Relaxed point defects in InCdAlSnN4 (I-4)

Each is one defect in a periodic cell, named by the atoms that it adds and removes. Nearby atoms may have rearranged, and its site needn't be the most stable one. Unless it was free, the lattice is the bulk crystal's, which may come from another functional.

One interstitial N atom (Al8Cd8In8N33Sn8, charge -3), loosely relaxed in r2SCAN:
65
Lattice="-9.7322 0 0 0 -9.7322 0 -4.8661 -4.8661 9.5022" pbc="T T T"
In -0.057 -4.827 0.065
Al -2.289 -2.589 0.145
N -3.699 -3.669 1.047
N -1.456 -1.024 1.017
N -8.32 -8.484 1.077
N -3.571 -8.48 1.075
N -1.492 -6.343 1.127
N -6.321 -6.189 1.108
N -8.109 -3.615 1.062
N -6.287 -1.213 1.053
N -1.145 -3.584 1.248
Sn -2.336 -4.786 2.304
Sn -7.294 -9.725 2.357
Sn -2.449 -9.661 2.355
Cd -9.722 -7.291 2.389
Cd -4.841 -7.241 2.412
Sn -7.274 -4.862 2.382
Cd -4.89 -2.422 2.36
Cd -9.68 -2.404 2.455
N -3.684 -10.729 3.648
N -8.528 -10.731 3.691
N -10.923 -8.705 3.694
N -6.052 -8.712 3.656
N -8.535 -5.868 3.698
N -3.642 -5.833 3.659
N -6.041 -3.84 3.694
N -10.97 -3.898 3.952
Al -4.856 -9.718 4.725
In -12.121 -7.23 4.736
Al -4.832 -4.838 4.736
In -2.45 -12.15 4.755
Al -9.747 -9.723 4.751
In -7.282 -7.296 4.762
Al -9.711 -4.876 4.835
In -7.287 -2.449 4.763
N -10.751 -10.89 5.847
N -5.866 -10.909 5.795
N -8.711 -8.554 5.794
N -3.819 -8.525 5.761
N -5.858 -6.022 5.784
N -10.689 -6.088 5.905
N -8.662 -3.695 5.886
N -3.88 -3.655 5.864
Sn -9.758 -12.185 7.109
Sn -4.894 -12.139 7.138
Cd -7.342 -9.791 7.092
Cd -12.216 -9.726 7.11
Sn -4.855 -7.299 7.063
Cd -12.168 -4.874 7.082
Sn -9.664 -7.344 7.164
Cd -7.279 -4.947 7.159
N -6.178 -8.315 8.167
N -11.006 -8.327 8.347
N -11.011 -13.194 8.402
N -6.157 -13.177 8.368
N -8.525 -11.178 8.406
N -13.377 -11.133 8.443
N -13.347 -6.285 8.392
N -8.424 -6.35 8.472
In -4.87 -14.569 9.472
Al -12.186 -12.18 9.499
Al -7.358 -12.228 9.5
In -9.839 -9.78 9.49
Al -12.124 -7.293 9.47
In -9.718 -4.906 9.463

One interstitial N atom (Al8Cd8In8N33Sn8, charge +2, atomic moments summing to 0.7 μB), loosely relaxed in r2SCAN:
65
Lattice="-9.7322 0 0 0 -9.7322 0 -4.8661 -4.8661 9.5022" pbc="T T T"
In -0.006 -9.723 0.006
Al -7.313 -7.298 0.003
Al -2.426 -7.303 0
In -9.713 -4.89 0.013
In -4.866 -4.882 0.016
Al -7.343 -2.424 0.046
Al -2.446 -2.426 0.034
In -4.917 -9.637 0.088
N -8.327 -8.481 1.092
N -3.458 -8.444 1.085
N -6.291 -6.118 1.083
N -1.415 -6.119 1.075
N -8.34 -3.625 1.077
N -3.456 -3.63 1.085
N -6.303 -1.241 1.097
N -1.424 -1.245 1.081
Sn -2.499 -9.753 2.332
Cd -4.841 -7.273 2.35
Sn -7.296 -4.837 2.346
Cd -9.794 -2.514 2.318
Sn -7.33 -9.733 2.386
Cd -9.735 -7.308 2.376
Sn -2.438 -4.889 2.372
Cd -4.884 -2.444 2.357
N -8.562 -10.868 3.603
N -10.959 -8.759 3.616
N -3.706 -10.76 3.659
N -6.047 -8.727 3.667
N -8.526 -5.888 3.661
N -3.671 -5.898 3.685
N -10.919 -3.896 3.68
N -6.036 -3.874 3.665
Al -9.938 -10.023 4.49
In -6.981 -7.05 4.546
In -2.445 -7.344 4.748
In -2.47 -2.474 4.714
Al -4.87 -9.747 4.757
Al -9.713 -4.886 4.757
Al -4.813 -4.832 4.756
In -7.295 -2.482 4.752
N -8.774 -8.74 5.252
N -10.786 -10.969 5.814
N -5.902 -10.932 5.827
N -3.867 -8.557 5.84
N -10.739 -6.095 5.835
N -8.716 -3.71 5.843
N -3.836 -3.661 5.835
N -5.801 -5.97 5.892
N -8.39 -8.132 6.211
Sn -9.745 -12.194 7.112
Sn -4.857 -12.177 7.132
Cd -12.172 -9.751 7.104
Sn -4.844 -7.297 7.147
Cd -12.206 -4.838 7.125
Cd -7.299 -4.861 7.155
Cd -7.111 -9.875 7.331
Sn -9.92 -7.049 7.417
N -11.004 -13.174 8.412
N -6.116 -13.175 8.421
N -8.507 -11.158 8.407
N -13.346 -11.146 8.412
N -6.114 -8.286 8.444
N -13.341 -6.274 8.432
N -11.036 -8.346 8.47
N -8.493 -6.185 8.536

One interstitial N atom (Al8Cd8In8N33Sn8, charge -2, atomic moments summing to 0.8 μB), loosely relaxed in r2SCAN:
65
Lattice="-9.7322 0 0 0 -9.7322 0 -4.8661 -4.8661 9.5022" pbc="T T T"
Al -7.318 -7.315 0.001
In -0.021 -4.82 0.027
Al -2.333 -2.581 0.105
N -3.699 -3.677 1.041
N -8.329 -8.482 1.083
N -3.52 -8.49 1.081
N -1.479 -6.257 1.096
N -6.317 -6.181 1.109
N -8.145 -3.596 1.091
N -6.284 -1.207 1.059
N -1.432 -1.099 1.059
N -1.183 -3.577 1.211
Sn -2.381 -4.785 2.325
Sn -7.296 -9.72 2.364
Sn -2.442 -9.683 2.379
Cd -9.735 -7.27 2.373
Cd -4.834 -7.255 2.405
Sn -7.271 -4.865 2.388
Cd -4.894 -2.422 2.361
Cd -9.682 -2.424 2.458
N -8.53 -10.739 3.685
N -3.686 -10.74 3.656
N -10.913 -8.701 3.684
N -6.05 -8.71 3.661
N -8.542 -5.868 3.688
N -3.646 -5.841 3.669
N -6.035 -3.844 3.692
N -10.946 -3.864 3.894
Al -4.859 -9.723 4.732
In -12.123 -7.242 4.741
Al -4.838 -4.844 4.746
In -2.452 -12.15 4.77
Al -9.742 -9.724 4.752
In -7.291 -7.295 4.757
Al -9.711 -4.869 4.818
In -7.283 -2.451 4.762
N -10.747 -10.895 5.846
N -5.864 -10.919 5.803
N -8.718 -8.548 5.8
N -3.823 -8.527 5.768
N -5.865 -6.03 5.792
N -10.699 -6.072 5.891
N -8.666 -3.693 5.876
N -3.869 -3.664 5.867
Sn -9.752 -12.188 7.111
Sn -4.889 -12.15 7.143
Cd -7.348 -9.796 7.078
Cd -12.206 -9.725 7.102
Sn -4.857 -7.301 7.068
Cd -12.168 -4.879 7.101
Sn -9.677 -7.33 7.16
Cd -7.281 -4.932 7.153
N -6.178 -8.335 8.173
N -11.005 -13.193 8.408
N -6.142 -13.189 8.394
N -8.52 -11.179 8.406
N -13.362 -11.137 8.433
N -11.013 -8.32 8.356
N -13.355 -6.292 8.403
N -8.43 -6.336 8.467
In -4.862 -14.584 9.483
Al -7.342 -12.207 9.498
In -9.839 -9.786 9.476
Al -12.128 -7.288 9.483
In -9.713 -4.893 9.471

One interstitial Cd atom (Al8Cd9In8N32Sn8, charge +2), relaxed in r2SCAN:
65
Lattice="-9.7322 0 0 0 -9.7322 0 -4.8661 -4.8661 9.5022" pbc="T T T"
N -8.199 -3.784 0.945
N -1.583 -1.105 0.919
N -3.487 -3.631 1.042
N -6.286 -1.275 1.045
N -8.325 -8.477 1.065
N -3.478 -8.489 1.078
N -1.444 -6.159 1.062
N -6.297 -6.144 1.08
Cd -9.761 -2.447 1.074
Sn -7.277 -9.733 2.323
Sn -2.494 -4.908 2.32
Cd -4.885 -2.454 2.335
Sn -2.473 -9.713 2.393
Cd -9.751 -7.319 2.372
Cd -4.886 -7.318 2.355
Sn -7.298 -4.928 2.4
N -3.728 -10.762 3.649
N -6.052 -8.729 3.635
N -3.716 -5.91 3.635
N -10.928 -8.718 3.669
N -8.573 -5.926 3.674
N -6.039 -3.879 3.653
Cd -9.738 -2.463 3.659
N -8.412 -10.627 3.787
N -11.084 -4.015 3.781
Al -4.875 -9.711 4.735
In -7.293 -7.343 4.734
In -2.474 -7.298 4.73
Al -4.889 -4.931 4.737
In -7.126 -12.166 4.802
Al -9.725 -9.641 4.788
Al -9.774 -5.003 4.791
In -2.631 -2.471 4.797
N -10.751 -10.973 5.731
N -8.751 -3.662 5.727
N -3.86 -8.55 5.826
N -5.91 -6.087 5.831
N -5.844 -10.868 5.874
N -8.698 -8.531 5.862
N -10.811 -6.103 5.864
N -3.925 -3.763 5.867
Sn -9.751 -12.186 7.101
Sn -4.88 -12.182 7.111
Cd -12.168 -9.759 7.059
Cd -7.315 -9.732 7.149
Sn -9.758 -7.323 7.111
Sn -4.883 -7.32 7.119
Cd -12.191 -4.901 7.148
Cd -7.336 -4.881 7.065
N -6.198 -13.144 8.345
N -10.983 -13.211 8.39
N -13.299 -11.223 8.351
N -8.517 -11.161 8.389
N -10.972 -8.382 8.358
N -8.539 -6.263 8.354
N -6.098 -8.321 8.486
N -13.4 -6.318 8.484
In -4.897 -14.434 9.412
In -4.865 -9.931 9.417
Al -12.074 -7.346 9.432
Al -7.431 -7.293 9.425
Al -12.138 -12.193 9.485
Al -7.358 -12.179 9.482
In -9.771 -9.776 9.486
In -9.732 -4.865 9.487

One interstitial Al atom (Al9Cd8In8N32Sn8, charge +3), loosely relaxed in r2SCAN:
65
Lattice="-9.7322 0 0 0 -9.7322 0 -4.8661 -4.8661 9.5022" pbc="T T T"
In -9.713 -9.736 0.014
In -4.857 -9.712 0.013
Al -2.41 -7.423 0.03
Al -7.279 -7.334 0.018
In -9.435 -4.865 0.03
In -5.145 -4.852 0.029
Al -7.294 -2.384 0.018
Al -2.427 -2.292 0.028
N -1.472 -5.98 0.98
N -3.374 -3.737 0.98
N -8.318 -8.486 1.089
N -3.447 -8.487 1.115
N -6.257 -1.228 1.087
N -1.397 -1.226 1.114
N -6.336 -6.149 1.157
N -8.242 -3.565 1.157
Sn -7.287 -9.726 2.391
Sn -2.423 -9.725 2.405
Cd -9.71 -7.289 2.375
Cd -4.853 -7.307 2.407
Cd -9.723 -2.408 2.407
Cd -4.863 -2.43 2.372
Sn -7.289 -4.858 2.459
Sn -2.421 -4.86 2.557
N -3.659 -10.781 3.655
N -8.527 -10.737 3.692
N -10.917 -8.672 3.655
N -6.045 -8.715 3.69
N -8.589 -5.853 3.683
N -3.685 -5.917 3.725
N -5.983 -3.865 3.682
N -10.886 -3.805 3.723
Al -9.739 -9.707 4.722
Al -4.834 -9.747 4.722
In -7.294 -7.253 4.716
In -7.278 -2.467 4.717
In -12.161 -12.146 4.815
In -12.145 -7.307 4.818
Al -4.845 -4.879 4.813
Al -9.727 -4.842 4.815
N -5.813 -10.98 5.786
N -10.713 -10.884 5.844
N -3.867 -8.565 5.844
N -8.765 -8.467 5.783
N -5.893 -6.068 5.87
N -10.756 -6.02 5.876
N -3.823 -3.695 5.875
N -8.684 -3.647 5.87
Cd -7.291 -9.726 6.641
Sn -4.846 -12.185 7.146
Sn -9.691 -12.113 7.135
Cd -12.155 -9.725 7.074
Sn -9.729 -7.266 7.144
Sn -4.886 -7.336 7.136
Cd -7.288 -4.857 7.128
Cd -12.154 -4.857 7.183
N -6.096 -13.192 8.435
N -10.911 -13.131 8.436
N -13.281 -11.178 8.4
N -11.028 -8.27 8.398
N -13.396 -6.316 8.436
N -8.478 -6.259 8.432
N -8.39 -11.004 8.484
N -6.185 -8.445 8.488
Al -7.291 -9.724 9.309

One interstitial Sn atom (Al8Cd8In8N32Sn9, charge +4), relaxed in r2SCAN:
65
Lattice="-9.7322 0 0 0 -9.7322 0 -4.8661 -4.8661 9.5022" pbc="T T T"
In -4.871 -9.698 0.038
Al -7.285 -7.36 0.046
Al -7.287 -2.362 0.041
In -9.697 -0.022 0.041
Al -2.439 -7.498 0.088
In -5.217 -4.878 0.091
In -9.362 -4.842 0.093
Al -2.396 -2.224 0.083
N -1.459 -5.995 0.91
N -3.383 -3.721 0.911
N -8.315 -8.508 1.123
N -6.258 -1.212 1.116
N -3.479 -8.515 1.189
N -6.367 -6.19 1.215
N -8.214 -3.523 1.212
N -1.365 -1.2 1.182
Sn -7.286 -9.73 2.431
Sn -2.422 -9.73 2.446
Cd -9.701 -7.308 2.371
Cd -4.872 -2.418 2.362
Cd -4.872 -7.322 2.47
Sn -7.29 -4.852 2.476
Sn -2.418 -4.859 2.457
Cd -9.707 -2.393 2.469
N -3.658 -10.809 3.657
N -10.92 -8.653 3.658
N -3.659 -5.892 3.69
N -8.621 -5.839 3.662
N -5.954 -3.874 3.666
N -10.913 -3.826 3.691
N -8.494 -10.725 3.79
N -6.08 -8.734 3.795
Al -4.766 -9.758 4.734
Al -9.803 -9.702 4.731
In -7.311 -7.147 4.719
In -7.26 -2.559 4.728
In -12.182 -12.184 4.799
In -12.124 -7.27 4.794
Al -9.76 -4.852 4.797
Al -4.81 -4.867 4.796
N -5.748 -11.034 5.801
N -10.752 -10.901 5.831
N -3.823 -8.549 5.827
N -8.832 -8.408 5.784
N -10.753 -6.019 5.892
N -5.875 -6.029 5.854
N -8.699 -3.687 5.855
N -3.826 -3.697 5.895
Cd -7.276 -9.704 6.074
Sn -9.762 -12.178 7.09
Cd -12.155 -9.727 7.085
Sn -4.81 -7.275 7.088
Cd -7.287 -4.859 7.145
Sn -4.823 -12.214 7.207
Sn -9.752 -7.237 7.201
Cd -12.152 -4.857 7.187
N -10.944 -13.157 8.444
N -13.268 -11.173 8.436
N -11.037 -8.28 8.43
N -13.362 -6.293 8.441
N -6.105 -13.215 8.468
N -8.467 -6.241 8.463
N -8.595 -11.232 8.586
N -5.976 -8.227 8.581
Sn -7.29 -9.726 8.841

One interstitial Sn atom (Al8Cd8In8N32Sn9, charge +2), loosely relaxed in r2SCAN:
65
Lattice="-9.7322 0 0 0 -9.7322 0 -4.8661 -4.8661 9.5022" pbc="T T T"
Sn -4.857 -2.414 0.734
N -3.294 -3.8 0.86
N -6.446 -1.061 0.854
N -8.35 -3.607 1.042
N -1.385 -1.257 1.043
N -8.318 -8.466 1.074
N -3.419 -8.427 1.084
N -6.312 -6.164 1.082
N -1.409 -6.128 1.073
Sn -2.405 -9.733 2.327
Cd -9.732 -7.301 2.345
Sn -7.335 -4.867 2.324
Sn -7.318 -9.696 2.386
Cd -4.868 -7.298 2.418
Sn -2.411 -4.906 2.388
Cd -9.73 -2.43 2.366
Cd -4.843 -2.452 3.368
N -10.896 -8.715 3.615
N -8.569 -5.883 3.618
N -8.557 -10.746 3.655
N -6.041 -8.714 3.675
N -3.69 -5.886 3.676
N -10.903 -3.85 3.654
N -3.534 -10.62 3.792
N -6.193 -3.98 3.779
Al -9.723 -9.692 4.712
In -7.323 -7.27 4.703
In -2.409 -7.327 4.705
Al -9.738 -4.902 4.714
In -7.424 -12.182 4.789
In -12.024 -12.143 4.8
Al -4.838 -9.655 4.788
Al -4.896 -4.95 4.788
N -5.868 -10.945 5.744
N -3.867 -3.646 5.732
N -8.701 -8.534 5.81
N -3.786 -8.529 5.847
N -10.763 -6.059 5.815
N -8.753 -3.759 5.846
N -10.697 -10.832 5.855
N -5.944 -6.075 5.853
Sn -9.726 -12.166 7.051
Sn -4.865 -12.165 7.084
Cd -12.158 -9.729 7.145
Cd -7.286 -9.745 7.055
Sn -9.731 -7.299 7.063
Sn -4.868 -7.307 7.06
Cd -12.186 -4.854 7.06
Cd -7.304 -4.867 7.15
N -11.069 -13.07 8.309
N -8.397 -11.252 8.314
N -6.063 -8.367 8.319
N -13.41 -6.242 8.314
N -6.086 -13.201 8.389
N -13.374 -11.124 8.383
N -10.871 -8.246 8.605
N -8.579 -6.346 8.585
In -9.777 -14.262 9.443
In -9.693 -10.053 9.44
Al -12.368 -7.253 9.421
Al -7.093 -7.344 9.422
In -14.565 -14.574 9.485
Al -7.23 -12.178 9.476
Al -12.233 -12.145 9.474
In -4.895 -9.756 9.483

One interstitial Sn atom (Al8Cd8In8N32Sn9, charge +3, atomic moments summing to 0.7 μB), loosely relaxed in r2SCAN:
65
Lattice="-9.7322 0 0 0 -9.7322 0 -4.8661 -4.8661 9.5022" pbc="T T T"
In -4.875 -9.698 0.031
Al -7.295 -7.36 0.04
Al -7.274 -2.36 0.038
In -9.695 -0.022 0.035
Al -2.453 -7.495 0.092
In -5.193 -4.894 0.077
In -9.377 -4.827 0.081
Al -2.385 -2.224 0.089
N -1.466 -6 0.917
N -3.374 -3.719 0.915
N -8.321 -8.504 1.128
N -6.251 -1.214 1.124
N -3.482 -8.527 1.193
N -6.373 -6.19 1.206
N -8.201 -3.524 1.208
N -1.364 -1.187 1.191
Sn -7.285 -9.727 2.432
Cd -9.713 -7.298 2.372
Sn -2.421 -4.863 2.449
Cd -4.858 -2.432 2.356
Sn -2.428 -9.729 2.451
Cd -4.869 -7.313 2.456
Sn -7.285 -4.857 2.469
Cd -9.709 -2.402 2.457
N -3.657 -10.811 3.662
N -10.929 -8.652 3.661
N -3.66 -5.891 3.696
N -8.616 -5.834 3.663
N -5.955 -3.88 3.665
N -10.916 -3.828 3.694
N -8.504 -10.727 3.776
N -6.069 -8.725 3.777
Al -4.772 -9.756 4.729
Al -9.802 -9.698 4.724
In -7.304 -7.158 4.715
In -7.265 -2.554 4.721
In -12.182 -12.184 4.807
In -12.126 -7.269 4.805
Al -9.759 -4.851 4.798
Al -4.814 -4.868 4.8
N -8.836 -8.393 5.735
N -5.747 -11.047 5.754
N -10.744 -10.903 5.833
N -3.832 -8.549 5.835
N -10.746 -6.02 5.895
N -5.87 -6.034 5.859
N -8.703 -3.684 5.857
N -3.833 -3.696 5.897
Cd -7.29 -9.716 6.131
Sn -9.76 -12.178 7.114
Cd -12.154 -9.728 7.088
Sn -4.812 -7.274 7.117
Cd -7.286 -4.859 7.144
Sn -4.844 -12.198 7.195
Sn -9.732 -7.254 7.188
Cd -12.153 -4.857 7.177
N -10.967 -13.173 8.442
N -13.278 -11.171 8.432
N -11.026 -8.281 8.429
N -13.335 -6.275 8.441
N -6.11 -13.212 8.47
N -8.464 -6.243 8.465
N -8.645 -11.281 8.638
N -5.924 -8.169 8.645
Sn -7.283 -9.727 8.795

One interstitial In atom (Al8Cd8In9N32Sn8, charge +3), loosely relaxed in r2SCAN:
65
Lattice="-9.7322 0 0 0 -9.7322 0 -4.8661 -4.8661 9.5022" pbc="T T T"
N -8.221 -3.764 0.946
In -9.75 -2.438 0.852
N -1.545 -1.107 0.924
N -3.494 -3.62 1.046
N -6.267 -1.264 1.048
N -3.458 -8.499 1.078
N -8.31 -8.445 1.072
N -1.448 -6.171 1.072
N -6.305 -6.113 1.078
Sn -7.258 -9.712 2.314
Cd -4.879 -7.306 2.336
Sn -2.5 -4.905 2.311
Sn -2.462 -9.704 2.413
Cd -9.746 -7.309 2.402
Sn -7.294 -4.913 2.418
Cd -4.879 -2.443 2.356
Cd -9.741 -2.444 3.55
N -6.04 -8.714 3.628
N -3.717 -5.9 3.628
N -3.716 -10.755 3.66
N -8.421 -10.624 3.746
N -10.921 -8.708 3.682
N -8.565 -5.915 3.684
N -11.061 -3.997 3.742
N -6.04 -3.861 3.663
Al -4.869 -9.696 4.732
In -7.282 -7.337 4.733
In -2.472 -7.281 4.727
Al -4.884 -4.92 4.734
In -7.144 -12.147 4.8
Al -9.714 -9.643 4.788
Al -9.768 -4.978 4.787
In -2.607 -2.47 4.791
N -10.74 -10.973 5.718
N -8.75 -3.644 5.717
N -3.854 -8.536 5.832
N -5.904 -6.075 5.835
N -5.853 -10.842 5.866
N -8.676 -8.534 5.865
N -10.818 -6.078 5.863
N -3.905 -3.765 5.863
Cd -12.152 -9.756 7.04
Cd -7.339 -4.864 7.049
Sn -9.743 -12.175 7.093
Sn -4.879 -12.171 7.074
Sn -9.75 -7.311 7.089
Sn -4.878 -7.308 7.108
Cd -7.306 -9.727 7.171
Cd -12.187 -4.885 7.168
N -6.209 -13.11 8.318
N -13.278 -11.236 8.321
N -10.966 -8.369 8.339
N -8.534 -6.253 8.339
N -10.968 -13.204 8.393
N -8.521 -11.145 8.394
N -6.045 -8.291 8.567
N -13.438 -6.328 8.564
In -4.9 -14.325 9.411
In -4.85 -10.021 9.421
Al -12.02 -7.338 9.435
Al -7.471 -7.28 9.429
Al -12.119 -12.18 9.479
Al -7.367 -12.171 9.478
In -9.775 -9.761 9.479
In -9.716 -4.857 9.481

One interstitial In atom (Al8Cd8In9N32Sn8, charge +1), loosely relaxed in r2SCAN:
65
Lattice="-9.7322 0 0 0 -9.7322 0 -4.8661 -4.8661 9.5022" pbc="T T T"
In -9.708 -9.74 0.035
Al -7.194 -7.385 0.016
In -4.983 -4.864 0.019
Al -7.241 -2.364 0.033
In -4.946 -9.72 0.051
Al -2.53 -7.504 0.128
N -3.355 -3.681 1.006
N -8.279 -8.49 1.098
N -6.292 -6.138 1.131
N -1.428 -1.235 1.089
N -3.556 -8.589 1.179
N -8.12 -3.522 1.22
N -6.272 -1.233 1.154
N -1.68 -6.295 1.319
Sn -2.441 -9.767 2.422
Sn -7.302 -9.726 2.434
Cd -9.709 -7.279 2.363
Cd -9.751 -2.46 2.357
Cd -4.834 -2.424 2.375
Cd -4.861 -7.307 2.457
Sn -7.213 -4.87 2.483
Sn -2.494 -4.872 2.569
N -10.933 -8.708 3.646
N -8.562 -10.763 3.682
N -3.672 -10.788 3.707
N -6.068 -8.717 3.746
N -8.562 -5.844 3.676
N -10.919 -3.812 3.718
N -5.964 -3.818 3.7
N -3.748 -5.891 3.784
Al -9.77 -9.723 4.698
In -7.293 -2.462 4.722
In -12.17 -12.161 4.841
Al -4.838 -9.743 4.761
In -12.153 -7.303 4.758
In -7.295 -7.215 4.761
Al -9.735 -4.846 4.779
Al -4.865 -4.829 4.837
N -8.843 -8.436 5.718
N -5.838 -10.973 5.819
N -10.693 -10.912 5.831
N -3.854 -8.541 5.844
N -10.778 -6.018 5.835
N -8.685 -3.677 5.842
N -5.895 -5.994 5.853
N -3.852 -3.673 5.908
Cd -7.355 -9.667 6.568
Cd -12.099 -9.702 7.029
Sn -9.68 -12.152 7.124
Sn -4.879 -7.269 7.113
Sn -9.759 -7.25 7.125
Sn -4.866 -12.165 7.2
Cd -12.161 -4.853 7.161
Cd -7.297 -4.861 7.162
N -6.494 -8.003 8.104
N -13.09 -11.295 8.296
N -10.894 -13.185 8.408
N -10.996 -8.29 8.423
N -8.62 -6.163 8.428
N -6.122 -13.179 8.502
N -8.439 -11.131 8.499
N -13.351 -6.305 8.452
In -6.794 -9.798 9.164
In -13.911 -9.764 9.463
Al -7.4 -7.088 9.457

N in place of one Cd atom (Al8Cd7In8N33Sn8, charge +1), loosely relaxed in r2SCAN:
64
Lattice="-9.7322 0 0 0 -9.7322 0 -4.8661 -4.8661 9.5022" pbc="T T T"
In -9.724 -9.673 0.01
Al -7.328 -7.299 0.021
In -4.873 -4.868 0.019
Al -7.317 -2.452 0.017
In -9.738 -4.964 0.072
N -3.513 -8.471 1.026
N -8.306 -8.505 1.059
N -1.466 -6.155 1.076
N -6.299 -6.11 1.077
N -8.335 -3.644 1.087
N -3.454 -3.614 1.109
N -6.29 -1.267 1.099
N -1.398 -1.27 1.054
Sn -2.623 -9.86 2.17
Sn -7.308 -9.699 2.356
Cd -4.902 -7.29 2.359
Sn -7.365 -4.926 2.389
Sn -2.406 -4.899 2.359
Cd -9.727 -2.463 2.372
Cd -4.902 -2.472 2.377
N -10.071 -7.717 2.731
N -10.643 -8.495 3.373
N -8.53 -10.765 3.649
N -3.735 -5.848 3.634
N -3.631 -10.709 3.69
N -6.046 -8.718 3.665
N -8.553 -5.885 3.732
N -10.923 -3.863 3.671
N -6.079 -3.864 3.65
In -7.307 -7.288 4.714
Al -9.731 -4.878 4.745
Al -4.908 -4.848 4.747
In -12.148 -2.46 4.749
Al -4.869 -9.708 4.75
In -7.289 -2.471 4.751
Al -9.513 -9.876 4.907
In -2.625 -7.063 4.938
N -10.756 -10.892 5.81
N -5.875 -10.916 5.805
N -8.699 -8.539 5.847
N -3.844 -8.537 5.843
N -5.87 -6.067 5.841
N -8.745 -3.673 5.836
N -3.861 -3.674 5.815
N -10.757 -6.055 5.856
Sn -9.739 -12.164 7.134
Sn -4.878 -12.162 7.119
Sn -9.74 -7.324 7.145
Cd -7.315 -4.88 7.101
Cd -7.264 -9.755 7.151
Cd -12.176 -9.736 7.153
Sn -4.907 -7.309 7.181
Cd -12.212 -4.835 7.171
N -11.008 -13.163 8.405
N -6.141 -13.19 8.388
N -13.35 -11.16 8.403
N -8.499 -11.14 8.412
N -10.993 -8.322 8.43
N -13.362 -6.289 8.435
N -8.487 -6.295 8.419
N -6.112 -8.363 8.454
In -9.813 -4.894 9.439
Al -7.302 -12.165 9.476
Al -7.31 -7.342 9.49

N in place of one Cd atom (Al8Cd7In8N33Sn8, charge +3), loosely relaxed in r2SCAN:
64
Lattice="-9.7322 0 0 0 -9.7322 0 -4.8661 -4.8661 9.5022" pbc="T T T"
In -9.621 -4.859 0.004
Al -7.317 -2.409 0.04
In -4.865 -4.875 0.057
N -3.503 -8.484 1.023
N -6.332 -6.097 1.114
N -3.34 -3.729 1.111
N -8.31 -3.603 1.119
N -1.408 -1.277 1.064
N -6.379 -1.134 1.115
N -8.914 -8.193 1.415
N -1.015 -6.648 1.403
N -10.065 -7.68 2.014
Sn -2.463 -9.73 2.243
Cd -4.891 -7.29 2.354
Sn -7.34 -4.868 2.443
Cd -9.733 -2.44 2.38
Cd -4.85 -2.417 2.363
Sn -7.382 -9.687 2.472
Sn -2.361 -4.917 2.479
N -10.643 -8.365 3.103
N -3.604 -10.67 3.638
N -6.007 -3.821 3.646
N -8.551 -10.795 3.696
N -6.073 -8.671 3.664
N -3.689 -5.904 3.652
N -8.547 -5.847 3.723
N -10.875 -3.847 3.702
In -12.134 -12.131 4.738
Al -4.846 -9.689 4.716
In -12.121 -7.215 4.727
In -7.331 -7.234 4.728
Al -4.853 -4.851 4.747
Al -9.579 -9.757 4.8
Al -9.692 -4.873 4.786
In -7.279 -2.475 4.771
N -5.859 -10.891 5.782
N -10.743 -10.836 5.802
N -8.706 -8.521 5.845
N -3.777 -8.512 5.766
N -5.858 -6.04 5.845
N -3.814 -3.654 5.794
N -10.737 -6.056 5.864
N -8.745 -3.643 5.897
Sn -4.855 -12.148 7.062
Cd -12.139 -9.662 7.12
Cd -7.27 -9.736 7.104
Sn -4.839 -7.31 7.097
Cd -7.342 -4.919 7.083
Cd -12.171 -4.845 7.101
Sn -9.76 -12.115 7.16
Sn -9.734 -7.312 7.163
N -6.107 -13.19 8.347
N -13.369 -11.108 8.358
N -6.064 -8.371 8.431
N -13.34 -6.261 8.424
N -11.073 -13.129 8.465
N -8.445 -11.131 8.464
N -10.972 -8.3 8.493
N -8.486 -6.308 8.473
Al -7.339 -12.305 9.406
In -4.974 -4.94 9.38
Al -12.198 -11.995 9.466
Al -7.269 -7.362 9.5
In -9.803 -4.865 9.467

N in place of one Cd atom (Al8Cd7In8N33Sn8, charge -1), loosely relaxed in r2SCAN:
64
Lattice="-9.7322 0 0 0 -9.7322 0 -4.8661 -4.8661 9.5022" pbc="T T T"
In -4.891 -4.855 0.012
Al -7.336 -2.455 0.008
In -0.057 -9.688 0.058
In -9.772 -4.946 0.086
Al -2.476 -2.386 0.056
N -8.242 -8.582 0.992
N -3.586 -8.48 0.982
N -1.514 -6.134 1.045
N -6.339 -6.106 1.052
N -8.358 -3.628 1.101
N -3.476 -3.608 1.093
N -6.282 -1.299 1.069
N -1.516 -1.14 1.183
Sn -7.278 -9.748 2.34
Cd -4.933 -7.285 2.329
Sn -7.357 -4.901 2.39
Sn -2.446 -4.907 2.351
Cd -9.795 -2.411 2.358
Cd -4.88 -2.449 2.376
Sn -2.58 -9.529 2.46
N -9.575 -7.691 2.75
N -9.977 -8.49 3.478
N -3.758 -5.856 3.633
N -8.478 -10.82 3.657
N -3.755 -10.76 3.684
N -6.068 -8.726 3.671
N -10.949 -3.863 3.66
N -6.059 -3.871 3.65
N -8.494 -5.822 3.787
In -2.584 -7.365 4.628
In -7.283 -7.275 4.745
Al -9.778 -4.902 4.74
In -2.465 -2.427 4.703
Al -4.929 -9.764 4.779
Al -4.89 -4.861 4.753
In -7.296 -2.524 4.767
Al -9.468 -9.843 4.866
N -10.831 -6.159 5.749
N -10.75 -10.858 5.754
N -8.793 -3.697 5.844
N -3.864 -3.675 5.822
N -5.938 -10.946 5.861
N -8.639 -8.557 5.9
N -3.925 -8.572 5.86
N -5.872 -6.047 5.864
Sn -4.888 -12.19 7.138
Sn -9.78 -12.15 7.105
Cd -12.206 -9.74 7.115
Sn -9.776 -7.327 7.108
Cd -12.213 -4.921 7.09
Cd -7.34 -4.88 7.116
Cd -7.242 -9.724 7.237
Sn -4.889 -7.297 7.179
N -11.049 -13.18 8.34
N -6.172 -13.189 8.405
N -13.376 -11.151 8.41
N -8.542 -11.13 8.392
N -11.024 -8.333 8.408
N -8.527 -6.301 8.398
N -6.114 -8.271 8.517
N -13.38 -6.277 8.455
In -9.813 -4.883 9.437
Al -12.202 -12.188 9.483
Al -7.362 -12.162 9.486
